Relaxed structures from a DFT study of aniline adsorbed on bare Cu(100)

They can include metastable forms and reference structures, such as a clean host or a free molecule. Learned potentials proposed many of the starting structures, and made any amorphous part.

A slab (C6Cu64H7N), relaxed in r2SCAN+rVV10 with the first 32 atoms held:
78
Lattice="10.07 0 0 0 10.07 0 0 0 26" pbc="T T F"
Cu 1.259 1.259 5
Cu 3.776 1.259 5
Cu 6.294 1.259 5
Cu 8.811 1.259 5
Cu 1.259 3.776 5
Cu 3.776 3.776 5
Cu 6.294 3.776 5
Cu 8.811 3.776 5
Cu 1.259 6.294 5
Cu 3.776 6.294 5
Cu 6.294 6.294 5
Cu 8.811 6.294 5
Cu 1.259 8.811 5
Cu 3.776 8.811 5
Cu 6.294 8.811 5
Cu 8.811 8.811 5
Cu 0 0 6.78
Cu 2.518 0 6.78
Cu 5.035 0 6.78
Cu 7.553 0 6.78
Cu 0 2.518 6.78
Cu 2.518 2.518 6.78
Cu 5.035 2.518 6.78
Cu 7.553 2.518 6.78
Cu 0 5.035 6.78
Cu 2.518 5.035 6.78
Cu 5.035 5.035 6.78
Cu 7.553 5.035 6.78
Cu 0 7.553 6.78
Cu 2.518 7.553 6.78
Cu 5.035 7.553 6.78
Cu 7.553 7.553 6.78
Cu 6.311 1.25 8.548
Cu 1.246 1.258 8.552
Cu 3.777 1.258 8.552
Cu 8.813 1.258 8.574
Cu 1.271 3.791 8.579
Cu 3.78 3.808 8.607
Cu 6.288 3.786 8.575
Cu 8.814 3.761 8.551
Cu 1.277 6.301 8.579
Cu 3.779 6.285 8.623
Cu 6.269 6.291 8.593
Cu 8.812 6.294 8.554
Cu 1.27 8.805 8.581
Cu 3.776 8.788 8.591
Cu 6.278 8.795 8.586
Cu 8.81 8.825 8.556
Cu 0.004 0 10.308
Cu 2.514 0.028 10.292
Cu 5.037 0.024 10.291
Cu 0.009 2.522 10.307
Cu 2.51 2.494 10.273
Cu 5.055 2.481 10.271
Cu 7.554 2.518 10.303
Cu 7.592 5.025 10.282
Cu 10.041 5.029 10.286
Cu 7.573 7.553 10.285
Cu 10.046 7.558 10.284
Cu 7.548 10.066 10.307
Cu 2.451 5.037 10.397
Cu 5.098 4.991 10.418
Cu 2.491 7.585 10.391
Cu 5.051 7.57 10.404
C 5.116 6.532 12.547
C 2.719 6.96 12.539
C 4.045 7.445 12.537
C 4.878 5.131 12.586
C 2.467 5.561 12.589
C 3.545 4.652 12.723
H 6.128 6.889 12.698
H 1.897 7.642 12.735
H 4.23 8.502 12.691
H 4.043 2.688 12.839
H 1.464 5.219 12.822
H 2.389 2.992 12.897
H 5.694 4.469 12.857
N 3.317 3.353 13.079

A slab (C6Cu64H7N), relaxed in r2SCAN+rVV10 with the first 32 atoms held:
78
Lattice="10.07 0 0 0 10.07 0 0 0 26" pbc="T T F"
Cu 1.259 1.259 5
Cu 3.776 1.259 5
Cu 6.294 1.259 5
Cu 8.811 1.259 5
Cu 1.259 3.776 5
Cu 3.776 3.776 5
Cu 6.294 3.776 5
Cu 8.811 3.776 5
Cu 1.259 6.294 5
Cu 3.776 6.294 5
Cu 6.294 6.294 5
Cu 8.811 6.294 5
Cu 1.259 8.811 5
Cu 3.776 8.811 5
Cu 6.294 8.811 5
Cu 8.811 8.811 5
Cu 0 0 6.78
Cu 2.518 0 6.78
Cu 5.035 0 6.78
Cu 7.553 0 6.78
Cu 0 2.518 6.78
Cu 2.518 2.518 6.78
Cu 5.035 2.518 6.78
Cu 7.553 2.518 6.78
Cu 0 5.035 6.78
Cu 2.518 5.035 6.78
Cu 5.035 5.035 6.78
Cu 7.553 5.035 6.78
Cu 0 7.553 6.78
Cu 2.518 7.553 6.78
Cu 5.035 7.553 6.78
Cu 7.553 7.553 6.78
Cu 6.277 3.76 8.546
Cu 3.776 6.281 8.541
Cu 3.785 8.819 8.548
Cu 6.306 1.242 8.584
Cu 8.812 1.24 8.586
Cu 1.251 1.262 8.577
Cu 3.78 1.272 8.56
Cu 1.248 3.794 8.583
Cu 3.769 3.769 8.567
Cu 8.823 3.789 8.575
Cu 1.241 6.29 8.585
Cu 6.299 6.302 8.565
Cu 8.818 6.308 8.616
Cu 1.256 8.828 8.562
Cu 6.318 8.809 8.59
Cu 8.811 8.802 8.607
Cu 2.541 0.009 10.28
Cu 5.023 0 10.295
Cu 2.51 2.521 10.31
Cu 5.039 2.516 10.309
Cu 7.553 2.524 10.295
Cu 10.068 2.526 10.303
Cu 2.529 5.04 10.297
Cu 5.022 5.036 10.295
Cu 7.495 4.988 10.258
Cu 2.565 7.548 10.266
Cu 5.004 7.545 10.279
Cu 0.094 7.602 10.332
Cu 0.021 0.042 10.385
Cu 7.545 0.008 10.382
Cu 10.065 5.015 10.408
Cu 7.498 7.512 10.395
N 9.77 5.638 12.527
C 9.346 6.981 12.54
C 7.957 7.277 12.517
C 0.22 8.021 12.53
C 7.537 8.63 12.573
C 9.855 9.378 12.563
C 8.479 9.676 12.597
H 7.245 6.487 12.73
H 1.269 7.797 12.693
H 6.489 8.847 12.741
H 0.514 0.083 12.775
H 8.153 0.623 12.784
H 9.093 4.987 12.907
H 0.618 5.49 12.929

A slab (C6Cu64H7N), relaxed in r2SCAN+rVV10 with the first 32 atoms held:
78
Lattice="10.07 0 0 0 10.07 0 0 0 26" pbc="T T F"
Cu 1.259 1.259 5
Cu 3.776 1.259 5
Cu 6.294 1.259 5
Cu 8.811 1.259 5
Cu 1.259 3.776 5
Cu 3.776 3.776 5
Cu 6.294 3.776 5
Cu 8.811 3.776 5
Cu 1.259 6.294 5
Cu 3.776 6.294 5
Cu 6.294 6.294 5
Cu 8.811 6.294 5
Cu 1.259 8.811 5
Cu 3.776 8.811 5
Cu 6.294 8.811 5
Cu 8.811 8.811 5
Cu 0 0 6.78
Cu 2.518 0 6.78
Cu 5.035 0 6.78
Cu 7.553 0 6.78
Cu 0 2.518 6.78
Cu 2.518 2.518 6.78
Cu 5.035 2.518 6.78
Cu 7.553 2.518 6.78
Cu 0 5.035 6.78
Cu 2.518 5.035 6.78
Cu 5.035 5.035 6.78
Cu 7.553 5.035 6.78
Cu 0 7.553 6.78
Cu 2.518 7.553 6.78
Cu 5.035 7.553 6.78
Cu 7.553 7.553 6.78
Cu 1.276 1.252 8.549
Cu 3.778 1.258 8.574
Cu 6.281 1.26 8.552
Cu 8.812 1.259 8.552
Cu 1.252 3.786 8.576
Cu 3.779 3.761 8.551
Cu 6.306 3.792 8.579
Cu 8.815 3.81 8.606
Cu 1.233 6.291 8.595
Cu 3.776 6.294 8.554
Cu 6.311 6.303 8.578
Cu 8.814 6.287 8.621
Cu 1.242 8.795 8.586
Cu 3.774 8.825 8.555
Cu 6.304 8.806 8.58
Cu 8.811 8.789 8.591
Cu 0.001 0.026 10.29
Cu 5.039 0.001 10.307
Cu 7.548 0.031 10.291
Cu 0.018 2.483 10.273
Cu 2.519 2.518 10.303
Cu 5.043 2.522 10.307
Cu 7.546 2.497 10.274
Cu 2.555 5.025 10.283
Cu 5.007 5.03 10.286
Cu 2.537 7.553 10.285
Cu 5.01 7.559 10.283
Cu 2.512 10.066 10.307
Cu 0.057 4.991 10.42
Cu 7.488 5.043 10.393
Cu 0.016 7.573 10.404
Cu 7.524 7.589 10.389
C 0.087 6.525 12.549
C 7.772 7.019 12.538
C 9.112 7.467 12.537
C 9.88 5.132 12.586
C 7.481 5.629 12.587
C 8.533 4.689 12.718
H 1.109 6.854 12.7
H 6.971 7.726 12.736
H 9.326 8.519 12.693
H 8.973 2.71 12.831
H 6.468 5.314 12.813
H 7.329 3.062 12.897
H 0.605 4.447 12.858
N 8.268 3.396 13.074

A slab (C6Cu64H7N), relaxed in r2SCAN+rVV10 with the first 32 atoms held:
78
Lattice="10.07 0 0 0 10.07 0 0 0 26" pbc="T T F"
Cu 1.259 1.259 5
Cu 3.776 1.259 5
Cu 6.294 1.259 5
Cu 8.811 1.259 5
Cu 1.259 3.776 5
Cu 3.776 3.776 5
Cu 6.294 3.776 5
Cu 8.811 3.776 5
Cu 1.259 6.294 5
Cu 3.776 6.294 5
Cu 6.294 6.294 5
Cu 8.811 6.294 5
Cu 1.259 8.811 5
Cu 3.776 8.811 5
Cu 6.294 8.811 5
Cu 8.811 8.811 5
Cu 0 0 6.78
Cu 2.518 0 6.78
Cu 5.035 0 6.78
Cu 7.553 0 6.78
Cu 0 2.518 6.78
Cu 2.518 2.518 6.78
Cu 5.035 2.518 6.78
Cu 7.553 2.518 6.78
Cu 0 5.035 6.78
Cu 2.518 5.035 6.78
Cu 5.035 5.035 6.78
Cu 7.553 5.035 6.78
Cu 0 7.553 6.78
Cu 2.518 7.553 6.78
Cu 5.035 7.553 6.78
Cu 7.553 7.553 6.78
Cu 8.827 3.759 8.546
Cu 1.259 6.282 8.541
Cu 1.252 8.82 8.547
Cu 6.294 1.238 8.584
Cu 8.801 1.241 8.584
Cu 1.256 1.272 8.56
Cu 3.784 1.261 8.577
Cu 1.265 3.769 8.566
Cu 3.786 3.793 8.583
Cu 6.281 3.788 8.575
Cu 3.794 6.29 8.585
Cu 6.288 6.306 8.618
Cu 8.806 6.301 8.565
Cu 3.781 8.827 8.563
Cu 6.297 8.799 8.607
Cu 8.789 8.807 8.592
Cu 0.014 0 10.295
Cu 2.498 0.009 10.282
Cu 2.525 2.522 10.31
Cu 5.038 2.521 10.304
Cu 7.551 2.52 10.296
Cu 10.067 2.517 10.309
Cu 0.011 5.036 10.294
Cu 2.501 5.04 10.294
Cu 7.606 4.984 10.259
Cu 0.036 7.545 10.279
Cu 2.473 7.549 10.266
Cu 4.945 7.604 10.333
Cu 5.019 0.039 10.382
Cu 7.56 0.005 10.379
Cu 5.033 5.01 10.406
Cu 7.614 7.506 10.4
N 5.275 5.621 12.522
C 5.744 6.95 12.541
C 7.144 7.193 12.517
C 4.841 8.025 12.538
C 7.615 8.527 12.576
C 5.328 9.363 12.571
C 6.713 9.609 12.602
H 7.826 6.373 12.717
H 3.783 7.841 12.699
H 8.671 8.706 12.739
H 4.628 0.097 12.779
H 7.079 0.542 12.79
H 5.918 4.951 12.927
H 4.341 5.508 12.897

A slab (C6Cu64H7N), relaxed in rev-vdW-DF2 with the first 32 atoms held:
78
Lattice="10.204 0 0 0 10.204 0 0 0 26.3458" pbc="T T F"
Cu 1.276 1.276 5.066
Cu 3.826 1.276 5.066
Cu 6.378 1.276 5.066
Cu 8.928 1.276 5.066
Cu 1.276 3.826 5.066
Cu 3.826 3.826 5.066
Cu 6.378 3.826 5.066
Cu 8.928 3.826 5.066
Cu 1.276 6.378 5.066
Cu 3.826 6.378 5.066
Cu 6.378 6.378 5.066
Cu 8.928 6.378 5.066
Cu 1.276 8.928 5.066
Cu 3.826 8.928 5.066
Cu 6.378 8.928 5.066
Cu 8.928 8.928 5.066
Cu 0 0 6.87
Cu 2.551 0 6.87
Cu 5.102 0 6.87
Cu 7.653 0 6.87
Cu 0 2.551 6.87
Cu 2.551 2.551 6.87
Cu 5.102 2.551 6.87
Cu 7.653 2.551 6.87
Cu 0 5.102 6.87
Cu 2.551 5.102 6.87
Cu 5.102 5.102 6.87
Cu 7.653 5.102 6.87
Cu 0 7.653 6.87
Cu 2.551 7.653 6.87
Cu 5.102 7.653 6.87
Cu 7.653 7.653 6.87
Cu 1.282 1.285 8.676
Cu 3.83 1.28 8.682
Cu 6.374 1.271 8.683
Cu 8.924 1.277 8.676
Cu 1.262 3.843 8.701
Cu 3.821 3.82 8.677
Cu 6.367 3.813 8.668
Cu 8.941 3.838 8.695
Cu 1.259 6.369 8.706
Cu 3.827 6.375 8.667
Cu 6.378 6.382 8.675
Cu 8.944 6.375 8.72
Cu 1.283 8.935 8.674
Cu 3.835 8.936 8.674
Cu 6.383 8.927 8.69
Cu 8.927 8.921 8.697
Cu 0.005 0.028 10.433
Cu 2.555 0.003 10.436
Cu 7.654 0.005 10.442
Cu 7.654 2.547 10.443
Cu 10.202 2.532 10.441
Cu 2.546 2.555 10.448
Cu 5.103 2.552 10.449
Cu 2.573 5.104 10.434
Cu 5.093 5.102 10.438
Cu 7.603 5.074 10.402
Cu 5.096 7.649 10.437
Cu 0.043 7.712 10.449
Cu 2.579 7.653 10.421
Cu 5.102 10.202 10.449
Cu 7.637 7.638 10.466
Cu 10.2 5.085 10.556
N 10.028 5.365 12.739
H 9.399 4.618 13.041
H 0.772 5.182 13.077
H 7.468 6.079 13.099
C 9.555 6.667 13.051
H 1.328 7.555 13.071
C 0.252 7.74 13.137
C 8.175 6.911 13.159
C 7.712 8.21 13.392
C 9.979 9.036 13.38
H 6.638 8.382 13.487
C 8.61 9.276 13.508
H 0.49 9.857 13.463
H 8.242 0.083 13.687

A slab (C6Cu64H7N), relaxed in vdW-DF2 with the first 32 atoms held:
78
Lattice="10.6168 0 0 0 10.6168 0 0 0 27.4118" pbc="T T F"
Cu 1.327 1.327 5.271
Cu 3.981 1.327 5.271
Cu 6.636 1.327 5.271
Cu 9.289 1.327 5.271
Cu 1.327 3.981 5.271
Cu 3.981 3.981 5.271
Cu 6.636 3.981 5.271
Cu 9.289 3.981 5.271
Cu 1.327 6.636 5.271
Cu 3.981 6.636 5.271
Cu 6.636 6.636 5.271
Cu 9.289 6.636 5.271
Cu 1.327 9.289 5.271
Cu 3.981 9.289 5.271
Cu 6.636 9.289 5.271
Cu 9.289 9.289 5.271
Cu 0 0 7.148
Cu 2.655 0 7.148
Cu 5.308 0 7.148
Cu 7.963 0 7.148
Cu 0 2.655 7.148
Cu 2.655 2.655 7.148
Cu 5.308 2.655 7.148
Cu 7.963 2.655 7.148
Cu 0 5.308 7.148
Cu 2.655 5.308 7.148
Cu 5.308 5.308 7.148
Cu 7.963 5.308 7.148
Cu 0 7.963 7.148
Cu 2.655 7.963 7.148
Cu 5.308 7.963 7.148
Cu 7.963 7.963 7.148
Cu 1.336 1.327 9.022
Cu 3.982 1.323 9.033
Cu 6.629 1.319 9.028
Cu 9.287 1.323 9.019
Cu 3.978 3.974 9.023
Cu 6.63 3.97 9.019
Cu 3.98 6.643 9.023
Cu 6.635 6.642 9.026
Cu 1.339 9.294 9.02
Cu 3.985 9.293 9.033
Cu 6.631 9.292 9.033
Cu 9.285 9.29 9.022
Cu 1.313 3.997 9.056
Cu 9.311 3.997 9.059
Cu 1.314 6.617 9.056
Cu 9.309 6.615 9.066
Cu 0.002 2.609 10.836
Cu 7.963 2.637 10.836
Cu 2.699 5.309 10.846
Cu 5.299 5.307 10.848
Cu 7.91 5.291 10.817
Cu 0.012 8.011 10.823
Cu 7.963 7.968 10.843
Cu 0.001 0.001 10.853
Cu 2.653 0 10.859
Cu 5.309 -0.001 10.865
Cu 2.653 2.655 10.856
Cu 5.308 2.653 10.854
Cu 2.656 7.962 10.855
Cu 5.307 7.96 10.857
Cu 7.965 10.616 10.857
Cu 0.025 5.303 10.99
N 10.571 5.327 13.299
H 0.193 4.372 13.557
H 0.721 5.939 13.565
H 8.455 3.764 13.829
C 9.306 5.75 13.84
H 9.857 7.836 13.929
C 8.273 4.816 14.018
C 9.063 7.112 14.078
C 7.008 5.247 14.435
C 7.795 7.532 14.49
H 6.216 4.519 14.562
C 6.762 6.604 14.669
H 7.615 8.586 14.661
H 5.779 6.936 14.976
